Relaxed structures from a DFT study of these cases:
- butyltrihydroxysilane adsorbed on amorphous HfO2 with 6.7 OH per nm²
- the reaction Si(nBu)(OH)3 → C4H11O3Si* + H* (by O-H scission; Si(nBu)(OH)3 = butyltrihydroxysilane) on amorphous HfO2 with 6.7 OH per nm²
- the reaction OH* + Si(nBu)(OH)3 → C4H11O3Si* + H2O (Si(nBu)(OH)3 = butyltrihydroxysilane) on amorphous HfO2 with 6.7 OH per nm²
- the reaction Si(nBu)(OH)3 → Si(nBu)(OH)2* + OH* (Si(nBu)(OH)3 = butyltrihydroxysilane) on amorphous HfO2 with 6.7 OH per nm²

They can include metastable forms and reference structures, such as a clean host or a free molecule. Learned potentials proposed many of the starting structures, and made any amorphous part.

A slab (C4H24Hf28O65Si), relaxed in r2SCAN+rVV10 with the first 49 atoms held:
122
Lattice="11.0452 0 0 -0.3012 10.8186 0 0 0 35" pbc="T T F"
H 3.936 6.808 6
O 4.146 7.474 6.655
H 0.503 1.544 7.021
H 2.618 3.776 7.005
O 1.034 0.885 7.479
O 1.971 3.436 7.627
H 6.892 8.544 7.691
O 1.544 9.102 7.87
O 9.528 8.735 8.066
Hf 3.057 7.979 8.209
H 4.377 10.627 8.22
O 2.018 6.307 8.3
O 4.565 9.685 8.312
O 6.901 8.256 8.61
Hf -0.088 9.996 8.558
O 10.165 4.413 8.75
Hf 2.333 1.742 8.914
O 4.261 1.958 8.916
Hf 1.026 4.792 8.981
H 6.879 6.044 8.958
O 9.872 0.572 9.287
O 6.962 5.309 9.578
O 7.57 2.533 9.751
Hf 8.725 8.243 9.782
O 1.72 0.124 9.932
Hf 5.617 9.168 10.042
O 1.548 3.061 10.13
Hf 8.717 4.309 10.109
O 3.958 7.954 10.117
Hf 5.618 2.347 10.356
O 9.403 6.454 10.39
O 10.53 9.066 10.431
O 5.564 0.263 10.567
Hf 8.797 1.012 10.78
O 7.66 9.826 10.836
O 0.983 5.385 10.872
O 5.046 4.194 10.951
O 6.887 7.56 10.973
O 9.74 2.813 11.216
Hf 6.206 5.764 11.69
O 1.466 8.172 11.661
Hf 0.732 10.249 11.7
Hf -0.152 6.857 11.828
Hf 0.517 3.438 11.92
O 7.726 4.499 11.956
O 4.279 2.08 12.061
O 6.846 1.814 12.203
Hf 3.387 7.977 12.179
O 5.192 9.052 12.168
O 9.978 0.176 12.244
O 1.008 1.488 12.345
O 4.174 6.12 12.338
Hf 5.168 0.294 12.633
O 10.283 5.036 12.575
O 2.784 10.19 12.564
Hf 4.035 3.97 12.803
O 9.417 8.097 12.848
Hf 7.417 8.686 12.753
O 2.074 3.982 13.157
O 6.758 6.88 13.447
O 6.724 10.462 13.472
Hf 7.478 3.145 13.578
O 5.796 4.309 13.605
O 0.432 9.902 13.75
O 0.427 6.844 13.918
Hf 10.784 1.068 13.974
O 8.854 1.749 14.246
O -0.055 3.146 14.194
O 3.034 8.115 14.245
O 4.486 0.066 14.539
Hf 10.266 5.128 14.553
Hf 2.256 10.083 14.749
O 8.298 4.694 14.801
O 3.875 2.808 14.948
H 5.713 5.001 14.887
Hf 10.164 8.631 14.898
O 7.893 8.744 14.894
O 6.542 1.89 15.029
Hf 7.886 0.167 15.136
O 1.548 1.229 15.091
Hf 1.883 3.318 15.121
O 3.249 5.252 15.09
Hf 7.486 6.626 15.332
Hf 1.933 6.801 15.352
O 9.598 10.577 15.382
O 9.504 6.776 15.555
O 0.772 5.011 15.815
O 5.834 5.449 15.806
O 1.048 8.645 15.868
Hf 4.869 1.425 15.982
O 6.525 0.054 16.743
O 3.105 10.787 16.703
Hf 4.202 4.856 16.896
H 8.34 2.46 17.039
O 2.486 3.534 17.196
H 6.063 10.039 17.199
O 2.816 6.489 17.257
O 7.306 7.277 17.273
O 9.619 8.69 17.264
H 2.763 0.136 17.397
H 8.253 4.836 17.418
O 5.091 2.95 17.458
H 10.457 3.703 17.598
H 1.764 4.013 17.623
H 9.726 9.576 17.622
H 9.512 1.424 17.88
C 8.868 2.302 17.987
H 5.85 3.063 18.038
H 10.472 6.096 17.973
H 2.973 7.054 18.016
Si 8.622 7.651 18.128
C 9.667 3.55 18.344
H 5.846 6.294 18.259
C 8.792 4.8 18.372
O 5.118 5.679 18.436
C 9.568 6.106 18.594
H 8.12 2.067 18.75
H 8.01 4.69 19.134
H 10.173 3.418 19.307
O 8.255 8.617 19.412
H 9.915 6.173 19.631
H 7.649 8.275 20.07

A slab (C4H26Hf28O66Si), relaxed in r2SCAN+rVV10 with the first 49 atoms held:
125
Lattice="11.0452 0 0 -0.3012 10.8186 0 0 0 35" pbc="T T F"
H 3.936 6.808 6
O 4.146 7.474 6.655
H 0.503 1.544 7.021
H 2.618 3.776 7.006
O 1.034 0.885 7.479
O 1.971 3.436 7.627
H 6.892 8.544 7.691
O 1.544 9.102 7.87
O 9.528 8.735 8.066
Hf 3.057 7.979 8.209
H 4.377 10.627 8.22
O 2.018 6.307 8.3
O 4.565 9.685 8.312
O 6.901 8.256 8.61
Hf -0.088 9.996 8.558
O 10.165 4.413 8.75
Hf 2.333 1.742 8.914
O 4.261 1.958 8.916
Hf 1.026 4.792 8.981
H 6.879 6.044 8.958
O 9.872 0.572 9.287
O 6.962 5.309 9.578
O 7.57 2.533 9.751
Hf 8.725 8.243 9.782
O 1.72 0.124 9.932
Hf 5.617 9.168 10.042
O 1.548 3.061 10.13
Hf 8.717 4.309 10.109
O 3.958 7.954 10.117
Hf 5.618 2.347 10.356
O 9.403 6.454 10.39
O 10.53 9.066 10.431
O 5.564 0.263 10.567
Hf 8.797 1.012 10.78
O 7.66 9.826 10.836
O 0.983 5.385 10.872
O 5.046 4.194 10.951
O 6.887 7.56 10.973
O 9.74 2.813 11.216
Hf 6.206 5.764 11.69
O 1.466 8.172 11.661
Hf 0.732 10.249 11.7
Hf -0.152 6.857 11.828
Hf 0.517 3.438 11.92
O 7.726 4.499 11.956
O 4.279 2.08 12.061
O 6.846 1.814 12.203
Hf 3.387 7.977 12.179
O 5.192 9.052 12.168
O 9.961 0.173 12.251
O 1.002 1.485 12.342
O 4.186 6.124 12.354
O 2.788 10.176 12.543
Hf 5.171 0.296 12.638
O 10.276 5.055 12.593
Hf 4.035 3.955 12.829
O 9.406 8.11 12.798
Hf 7.38 8.723 12.756
O 2.068 3.998 13.16
O 6.765 6.907 13.484
O 6.69 10.472 13.533
Hf 7.478 3.128 13.58
O 5.814 4.307 13.61
O 0.447 9.906 13.718
O 0.388 6.877 13.924
Hf 10.763 1.071 13.962
O -0.072 3.164 14.145
O 3.002 8.12 14.25
O 8.844 1.733 14.289
O 4.425 0.112 14.515
Hf 10.246 5.158 14.576
Hf 10.155 8.609 14.745
Hf 2.24 10.08 14.744
O 3.845 2.815 14.857
O 8.305 4.653 14.869
H 5.821 4.907 14.92
O 7.951 8.791 14.868
O 1.513 1.223 15.093
O 6.529 1.903 15.069
Hf 1.839 3.314 15.116
O 3.24 5.269 15.101
Hf 7.911 0.16 15.231
Hf 1.91 6.821 15.379
Hf 7.427 6.757 15.399
O 9.653 10.529 15.37
O 9.465 6.837 15.616
O 0.771 5.026 15.806
O 5.907 5.358 15.847
O 0.983 8.64 15.866
Hf 4.818 1.448 15.964
H 8.317 3.982 16.358
O 6.014 10.718 16.65
O 3.058 10.788 16.689
H -0.023 1.429 16.758
Hf 4.211 4.866 16.853
H 5.818 9.79 16.864
O 10.721 2.317 17.004
O 6.624 7.709 16.958
O 2.639 3.405 17.138
O 2.884 6.551 17.224
O 8.404 3.713 17.317
H 2.721 0.087 17.397
O 8.497 1.019 17.358
O 5.275 3.032 17.381
H 6.227 3.228 17.384
H 6.065 7.209 17.575
H 7.647 0.785 17.767
Si 9.276 2.434 17.786
H 1.951 3.563 17.796
H 3.03 7.067 18.02
H 0.213 4.445 18.452
O 4.922 5.767 18.517
H 5.619 5.325 19.01
C 0.299 4.306 19.538
C 9.464 2.557 19.621
H 0.996 3.473 19.707
H 9.258 4.699 19.845
H 1.857 5.8 19.771
H 0.217 6.433 19.935
H 10.134 1.757 19.959
H 8.491 2.347 20.082
C 9.981 3.921 20.108
C 0.86 5.578 20.156
H 10.047 3.912 21.202
H 0.935 5.486 21.242
